Relaxed structures from a DFT study of the hcp Ru(0001) / Pd3Si-terminated Fe2P-type Pd2Si(0001) junction

They can include metastable forms and reference structures, such as a clean host or a free molecule. Learned potentials proposed many of the starting structures, and made any amorphous part.

The stack (Pd63Ru80Si30), relaxed in r2SCAN under constraints:
173
Lattice="11.013 0 0 -5.5065 9.5376 0 0 0 36" pbc="T T F"
Ru 0 1.59 6.5
Ru 2.753 1.59 6.5
Ru 5.507 1.59 6.5
Ru 8.26 1.59 6.5
Ru -1.377 3.974 6.5
Ru 1.377 3.974 6.5
Ru 4.13 3.974 6.5
Ru 6.883 3.974 6.5
Ru -2.753 6.358 6.5
Ru 0 6.358 6.5
Ru 2.753 6.358 6.5
Ru 5.507 6.358 6.5
Ru -4.13 8.743 6.5
Ru -1.377 8.743 6.5
Ru 1.377 8.743 6.5
Ru 4.13 8.743 6.5
Ru 0 0 8.61
Ru 2.753 0 8.61
Ru 5.507 0 8.61
Ru 8.26 0 8.61
Ru -1.377 2.384 8.61
Ru 1.377 2.384 8.61
Ru 4.13 2.384 8.61
Ru 6.883 2.384 8.61
Ru -2.753 4.769 8.61
Ru 0 4.769 8.61
Ru 2.753 4.769 8.61
Ru 5.507 4.769 8.61
Ru -4.13 7.153 8.61
Ru -1.377 7.153 8.61
Ru 1.377 7.153 8.61
Ru 4.13 7.153 8.61
Ru -0.002 1.587 10.724
Ru 2.742 1.605 10.716
Ru 5.516 1.604 10.715
Ru 8.261 1.586 10.725
Ru -1.378 3.963 10.737
Ru 1.382 3.984 10.728
Ru 4.129 3.991 10.714
Ru 6.874 3.986 10.727
Ru -2.757 6.357 10.725
Ru 0.002 6.356 10.728
Ru 2.761 6.357 10.748
Ru 5.494 6.358 10.746
Ru -4.142 8.733 10.705
Ru -1.377 8.738 10.702
Ru 1.387 8.732 10.706
Ru 4.128 8.734 10.741
Ru 2.752 0.005 12.772
Ru 5.508 0.004 12.773
Ru 1.356 2.403 12.828
Ru 4.131 2.392 12.809
Ru 6.904 2.404 12.826
Ru 8.251 4.777 12.846
Ru -1.377 7.167 12.81
Ru 0.011 0.001 12.859
Ru 8.246 0 12.863
Ru 9.637 2.321 12.856
Ru 0.002 4.774 12.85
Ru 2.754 4.776 12.898
Ru 5.501 4.777 12.896
Ru 1.372 7.143 12.864
Ru 6.887 7.144 12.857
Ru 4.13 7.161 12.918
Ru 2.768 1.569 14.84
Ru 5.498 1.571 14.84
Ru -4.063 8.753 14.807
Ru -1.377 8.833 14.802
Ru 1.304 8.75 14.815
Ru 0.103 1.54 14.938
Ru 8.162 1.543 14.939
Ru -1.389 3.938 14.881
Ru 4.125 3.93 14.883
Ru 1.367 4.032 14.924
Ru 6.883 4.029 14.922
Ru -2.736 6.361 14.878
Ru -0.018 6.351 14.887
Ru 2.668 6.335 15.025
Ru 5.595 6.337 15.025
Ru 4.131 8.864 14.996
Si 4.146 1.083 16.852
Si 4.141 7.363 16.887
Si -1.324 4.584 17.083
Pd 9.647 1.988 17.155
Pd 1.937 2.499 17.178
Pd 6.37 2.484 17.178
Pd -1.354 7.998 17.222
Pd -4.825 8.76 17.218
Pd 2.108 8.764 17.219
Pd 4.141 4.984 17.251
Pd 0.918 5.634 17.265
Pd 7.422 5.632 17.263
Pd 2.715 0.324 18.806
Pd 5.581 0.319 18.81
Si 0.486 1.21 18.753
Si 7.815 1.21 18.767
Pd 4.155 2.767 18.887
Si 2.345 4.33 18.919
Si 5.963 4.329 18.902
Si -3.214 7.525 18.881
Si 0.514 7.53 18.889
Pd 0.077 3.543 18.962
Pd 8.226 3.551 18.962
Pd -1.343 6.003 19.036
Pd 2.752 6.716 18.994
Pd 5.556 6.707 18.979
Pd 4.153 9.261 18.971
Si 4.15 1.145 20.675
Pd 1.971 2.39 20.694
Pd 6.344 2.374 20.689
Pd 4.158 4.975 20.72
Pd 7.453 5.606 20.75
Si 4.158 7.578 20.728
Pd -1.363 8.219 20.7
Pd -4.653 8.822 20.693
Pd 1.954 8.839 20.7
Pd 9.646 1.844 20.762
Si -1.356 4.325 20.765
Pd 0.868 5.581 20.751
Pd 2.711 0.34 22.521
Pd 5.591 0.337 22.52
Si 0.486 1.172 22.484
Si 7.819 1.172 22.492
Pd 4.157 2.827 22.506
Pd 0.107 3.513 22.534
Pd 8.194 3.518 22.534
Si 2.333 4.347 22.501
Si 5.976 4.352 22.497
Pd -1.348 6.034 22.511
Pd 2.713 6.707 22.513
Pd 5.593 6.707 22.516
Si -3.192 7.538 22.489
Si 0.489 7.54 22.485
Pd 4.156 9.204 22.525
Si 4.153 1.174 24.324
Pd 9.659 1.84 24.324
Pd 1.976 2.431 24.324
Pd 6.329 2.431 24.324
Si -1.354 4.353 24.324
Pd 4.153 5.02 24.324
Pd 0.822 5.61 24.324
Pd 7.483 5.61 24.324
Si 4.153 7.532 24.324
Pd -1.354 8.199 24.324
Pd -4.684 8.789 24.324
Pd 1.976 8.789 24.324
Pd 2.705 0.339 26.126
Pd 5.6 0.339 26.126
Si 0.482 1.174 26.126
Si 7.824 1.174 26.126
Pd 4.153 2.845 26.126
Pd 0.093 3.518 26.126
Pd 8.212 3.518 26.126
Si 2.317 4.353 26.126
Si 5.988 4.353 26.126
Pd -1.354 6.024 26.126
Pd 2.705 6.697 26.126
Pd 5.6 6.697 26.126
Si -3.189 7.532 26.126
Si 0.482 7.532 26.126
Pd 4.153 9.204 26.126
Si 4.153 1.174 27.928
Pd 9.659 1.84 27.928
Pd 1.976 2.431 27.928
Pd 6.329 2.431 27.928
Si -1.354 4.353 27.928
Pd 4.153 5.02 27.928
Pd 0.822 5.61 27.928
Pd 7.483 5.61 27.928
Si 4.153 7.532 27.928
Pd -1.354 8.199 27.928
Pd -4.684 8.789 27.928
Pd 1.976 8.789 27.928

The stack (Pd65Ru79Si31), relaxed in r2SCAN under constraints:
175
Lattice="11.013 0 0 -5.5065 9.5376 0 0 0 36" pbc="T T F"
Ru 0 1.59 6.5
Ru 2.753 1.59 6.5
Ru 5.507 1.59 6.5
Ru 8.26 1.59 6.5
Ru -1.377 3.974 6.5
Ru 1.377 3.974 6.5
Ru 4.13 3.974 6.5
Ru 6.883 3.974 6.5
Ru -2.753 6.358 6.5
Ru 0 6.358 6.5
Ru 2.753 6.358 6.5
Ru 5.507 6.358 6.5
Ru -4.13 8.743 6.5
Ru -1.377 8.743 6.5
Ru 1.377 8.743 6.5
Ru 4.13 8.743 6.5
Ru 0 0 8.61
Ru 2.753 0 8.61
Ru 5.507 0 8.61
Ru 8.26 0 8.61
Ru -1.377 2.384 8.61
Ru 1.377 2.384 8.61
Ru 4.13 2.384 8.61
Ru 6.883 2.384 8.61
Ru -2.753 4.769 8.61
Ru 0 4.769 8.61
Ru 2.753 4.769 8.61
Ru 5.507 4.769 8.61
Ru -4.13 7.153 8.61
Ru -1.377 7.153 8.61
Ru 1.377 7.153 8.61
Ru 4.13 7.153 8.61
Ru 0.002 1.576 10.71
Ru 2.762 1.592 10.725
Ru 5.503 1.589 10.729
Ru 8.254 1.593 10.722
Ru -1.384 3.979 10.71
Ru 1.374 3.976 10.717
Ru 4.133 3.968 10.73
Ru 6.877 3.965 10.719
Ru -2.762 6.351 10.722
Ru -0.004 6.358 10.721
Ru 2.766 6.355 10.709
Ru 5.504 6.358 10.715
Ru -4.127 8.748 10.722
Ru -1.371 8.741 10.72
Ru 4.13 8.746 10.73
Ru 1.377 8.753 10.725
Ru 2.773 0.003 12.836
Ru 5.503 0.032 12.837
Ru -1.35 2.386 12.813
Ru 1.361 2.396 12.82
Ru 6.819 2.379 12.842
Ru 8.258 4.732 12.841
Ru -0.01 4.763 12.827
Ru 2.725 4.771 12.827
Ru -1.384 7.142 12.838
Ru 1.41 7.149 12.807
Ru 4.137 7.158 12.846
Ru 6.85 7.18 12.83
Ru 0.003 0 12.866
Ru 8.279 0.013 12.853
Ru 4.165 2.372 12.861
Ru 5.516 4.777 12.861
Ru 0.061 6.404 14.847
Ru 0.025 1.629 14.92
Ru 2.715 1.589 14.887
Ru 8.262 1.689 14.856
Ru -1.376 3.92 14.892
Ru 6.859 3.944 14.913
Ru 1.316 3.959 14.891
Ru 4.124 4.042 14.899
Ru -2.858 6.312 14.857
Ru 2.753 6.373 14.859
Ru 5.496 6.379 14.936
Ru -1.332 8.739 14.884
Ru 1.384 8.698 14.861
Ru -4.085 8.76 14.932
Ru 4.14 8.708 15.009
Pd 5.842 1.413 16.213
Si 8.099 0.256 16.74
Si -1.544 6.892 16.694
Si 3.867 2.594 16.787
Si 0.115 0.007 16.868
Pd -0.074 4.934 17.029
Pd 8.168 4.725 17.142
Pd 2.64 4.81 17.107
Pd 3.23 0.141 17.209
Pd 9.464 2.292 17.234
Pd 0.321 8.188 17.231
Pd 1.361 2.302 17.316
Pd 5.366 4.842 17.262
Pd -3.896 7.344 17.269
Pd 3.097 7.501 17.314
Pd 9.325 0.067 18.965
Pd 6.689 3.083 19.013
Pd 1.139 0.02 19.108
Pd 5.241 0.654 19.069
Pd 3.71 3.094 19.115
Si 6.98 5.498 19.104
Pd 1.179 6.307 19.11
Pd -1.726 6.423 19.084
Pd 5.161 7.044 19.146
Si 3.416 5.515 19.243
Si 1.612 8.671 19.239
Pd -0.294 3.761 19.361
Si -2.122 8.717 19.407
Si 8.834 2.37 19.532
Si 1.52 2.325 19.697
Pd 7.382 0.981 20.931
Si 5.281 2.299 20.867
Pd 8.406 4.441 20.9
Pd 5.233 4.792 20.894
Si -0.281 5.576 20.913
Pd -3.655 7.365 20.912
Pd 3.009 7.494 20.928
Pd -0.232 8.034 20.944
Si 5.196 8.647 20.915
Pd 3.097 1.015 21.002
Pd -0.386 1.565 21.049
Pd 1.984 4.375 20.992
Pd 3.788 3.137 22.746
Pd 6.682 3.137 22.742
Pd -0.304 3.83 22.702
Pd 5.209 6.99 22.742
Pd 5.235 0.657 22.775
Si 3.394 5.487 22.847
Si 7.049 5.495 22.816
Pd 1.157 6.335 22.782
Pd -1.722 6.351 22.758
Si 1.542 8.668 22.848
Pd -4.336 9.487 22.756
Pd 3.763 9.479 22.802
Si 1.545 2.317 22.86
Si 8.885 2.298 22.87
Si -2.108 8.677 22.851
Pd 3.046 1.054 24.575
Pd 7.399 1.054 24.575
Pd -0.284 1.644 24.575
Si 5.222 2.31 24.575
Pd 1.892 4.233 24.575
Pd 8.553 4.233 24.575
Pd 5.222 4.823 24.575
Si -0.284 5.49 24.575
Pd -3.614 7.412 24.575
Pd 3.046 7.412 24.575
Pd -0.284 8.003 24.575
Si 5.222 8.669 24.575
Pd 5.222 0.639 26.377
Si 1.551 2.31 26.377
Si 8.893 2.31 26.377
Pd 3.775 3.146 26.377
Pd 6.67 3.146 26.377
Pd -0.284 3.819 26.377
Si 3.387 5.49 26.377
Si 7.058 5.49 26.377
Pd -1.731 6.325 26.377
Pd 1.163 6.325 26.377
Pd 5.222 6.998 26.377
Si -2.12 8.669 26.377
Si 1.551 8.669 26.377
Pd -4.343 9.504 26.377
Pd 3.775 9.504 26.377
Pd 3.046 1.054 28.178
Pd 7.399 1.054 28.178
Pd -0.284 1.644 28.178
Si 5.222 2.31 28.178
Pd 1.892 4.233 28.178
Pd 8.553 4.233 28.178
Pd 5.222 4.823 28.178
Si -0.284 5.49 28.178
Pd -3.614 7.412 28.178
Pd 3.046 7.412 28.178
Pd -0.284 8.003 28.178
Si 5.222 8.669 28.178

One of the parted halves (Ru80), relaxed in r2SCAN with the first 32 atoms held:
80
Lattice="11.013 0 0 -5.5065 9.5376 0 0 0 36" pbc="T T F"
Ru 0 1.59 6.5
Ru 2.753 1.59 6.5
Ru 5.507 1.59 6.5
Ru 8.26 1.59 6.5
Ru -1.377 3.974 6.5
Ru 1.377 3.974 6.5
Ru 4.13 3.974 6.5
Ru 6.883 3.974 6.5
Ru -2.753 6.358 6.5
Ru 0 6.358 6.5
Ru 2.753 6.358 6.5
Ru 5.507 6.358 6.5
Ru -4.13 8.743 6.5
Ru -1.377 8.743 6.5
Ru 1.377 8.743 6.5
Ru 4.13 8.743 6.5
Ru 0 0 8.61
Ru 2.753 0 8.61
Ru 5.507 0 8.61
Ru 8.26 0 8.61
Ru -1.377 2.384 8.61
Ru 1.377 2.384 8.61
Ru 4.13 2.384 8.61
Ru 6.883 2.384 8.61
Ru -2.753 4.769 8.61
Ru 0 4.769 8.61
Ru 2.753 4.769 8.61
Ru 5.507 4.769 8.61
Ru -4.13 7.153 8.61
Ru -1.377 7.153 8.61
Ru 1.377 7.153 8.61
Ru 4.13 7.153 8.61
Ru 0 1.589 10.722
Ru 2.753 1.589 10.722
Ru 5.507 1.589 10.722
Ru 8.259 1.589 10.722
Ru -1.377 3.974 10.722
Ru 1.376 3.974 10.722
Ru 4.13 3.974 10.722
Ru 6.883 3.974 10.722
Ru -2.753 6.358 10.722
Ru 0 6.358 10.722
Ru 2.753 6.357 10.722
Ru 5.506 6.357 10.722
Ru -4.13 8.742 10.723
Ru -1.377 8.742 10.722
Ru 1.377 8.742 10.722
Ru 4.13 8.742 10.722
Ru 0 0 12.852
Ru 2.754 0 12.853
Ru 5.507 0 12.852
Ru 8.26 0 12.853
Ru -1.376 2.383 12.852
Ru 1.377 2.384 12.852
Ru 4.13 2.384 12.851
Ru 6.883 2.385 12.851
Ru -2.753 4.769 12.852
Ru 0 4.769 12.852
Ru 2.754 4.769 12.853
Ru 5.507 4.769 12.852
Ru -4.13 7.153 12.852
Ru -1.376 7.153 12.851
Ru 1.377 7.152 12.852
Ru 4.13 7.153 12.851
Ru -0.001 1.586 14.875
Ru 2.756 1.588 14.875
Ru 5.505 1.586 14.875
Ru 8.261 1.588 14.875
Ru -1.375 3.975 14.874
Ru 1.377 3.977 14.874
Ru 4.131 3.975 14.873
Ru 6.884 3.977 14.874
Ru -2.753 6.357 14.875
Ru 0.001 6.354 14.875
Ru 2.752 6.357 14.876
Ru 5.508 6.356 14.875
Ru -4.129 8.743 14.874
Ru -1.376 8.746 14.874
Ru 1.379 8.744 14.874
Ru 4.131 8.745 14.874

One of the parted halves (Pd63Si30), relaxed in r2SCAN with the first 39 atoms held:
93
Lattice="11.013 0 0 -5.5065 9.5376 0 0 0 36" pbc="T T F"
Pd -0.529 0.943 24.618
Pd 6.131 0.943 24.618
Pd 2.801 1.533 24.618
Si 8.307 2.199 24.618
Pd 0.625 4.122 24.618
Pd 4.977 4.122 24.618
Pd -2.706 4.712 24.618
Si 2.801 5.378 24.618
Pd -0.529 7.301 24.618
Pd 6.131 7.301 24.618
Pd 2.801 7.891 24.618
Si -2.706 8.557 24.618
Pd 8.307 0.528 26.42
Si 0.965 2.199 26.42
Si 4.636 2.199 26.42
Pd -1.258 3.035 26.42
Pd 6.86 3.035 26.42
Pd 2.801 3.707 26.42
Si -0.87 5.378 26.42
Si 6.472 5.378 26.42
Pd 1.354 6.214 26.42
Pd 4.248 6.214 26.42
Pd -2.706 6.886 26.42
Si 0.965 8.557 26.42
Si 4.636 8.557 26.42
Pd -4.153 9.393 26.42
Pd -1.258 9.393 26.42
Pd -0.529 0.943 28.222
Pd 6.131 0.943 28.222
Pd 2.801 1.533 28.222
Si 8.307 2.199 28.222
Pd 0.625 4.122 28.222
Pd 4.977 4.122 28.222
Pd -2.706 4.712 28.222
Si 2.801 5.378 28.222
Pd -0.529 7.301 28.222
Pd 6.131 7.301 28.222
Pd 2.801 7.891 28.222
Si -2.706 8.557 28.222
Si 8.307 2.198 17.429
Si 2.8 5.377 17.429
Si -2.706 8.557 17.428
Pd 10.31 0.819 17.463
Pd 6.11 1.156 17.463
Pd 2.993 1.444 17.462
Pd 4.804 3.999 17.462
Pd 0.603 4.335 17.463
Pd -2.513 4.623 17.462
Pd -0.703 7.178 17.462
Pd 6.11 7.514 17.463
Pd 2.993 7.802 17.462
Si 0.965 2.199 18.52
Si 6.472 5.379 18.52
Si 0.965 8.558 18.521
Pd 8.191 0.488 19.219
Si 4.636 2.2 19.154
Pd -1.166 2.954 19.22
Pd 6.885 3.156 19.221
Pd 2.685 3.667 19.218
Si -0.87 5.379 19.155
Pd 4.341 6.133 19.219
Pd 1.379 6.335 19.221
Pd -2.822 6.847 19.219
Si 4.636 8.559 19.155
Pd -1.166 9.312 19.219
Pd -4.128 9.514 19.221
Pd 10.389 0.795 21.03
Pd 6.05 1.096 21.03
Pd 2.975 1.527 21.03
Si 8.308 2.198 20.992
Pd 4.883 3.974 21.03
Pd 0.544 4.276 21.03
Pd -2.532 4.706 21.03
Si 2.801 5.377 20.992
Pd -0.624 7.153 21.03
Pd 6.051 7.454 21.03
Pd 2.975 7.885 21.03
Si -2.705 8.557 20.992
Si 0.965 2.198 22.571
Si 6.471 5.377 22.57
Si 0.965 8.556 22.569
Pd 8.258 0.527 22.818
Pd -1.233 2.992 22.817
Pd 6.885 3.077 22.817
Pd 2.752 3.706 22.818
Pd 4.274 6.171 22.817
Pd 1.379 6.257 22.817
Pd -2.754 6.885 22.818
Pd -4.128 9.436 22.817
Pd -1.233 9.351 22.817
Si 4.636 2.2 22.869
Si -0.87 5.38 22.869
Si 4.636 8.559 22.869
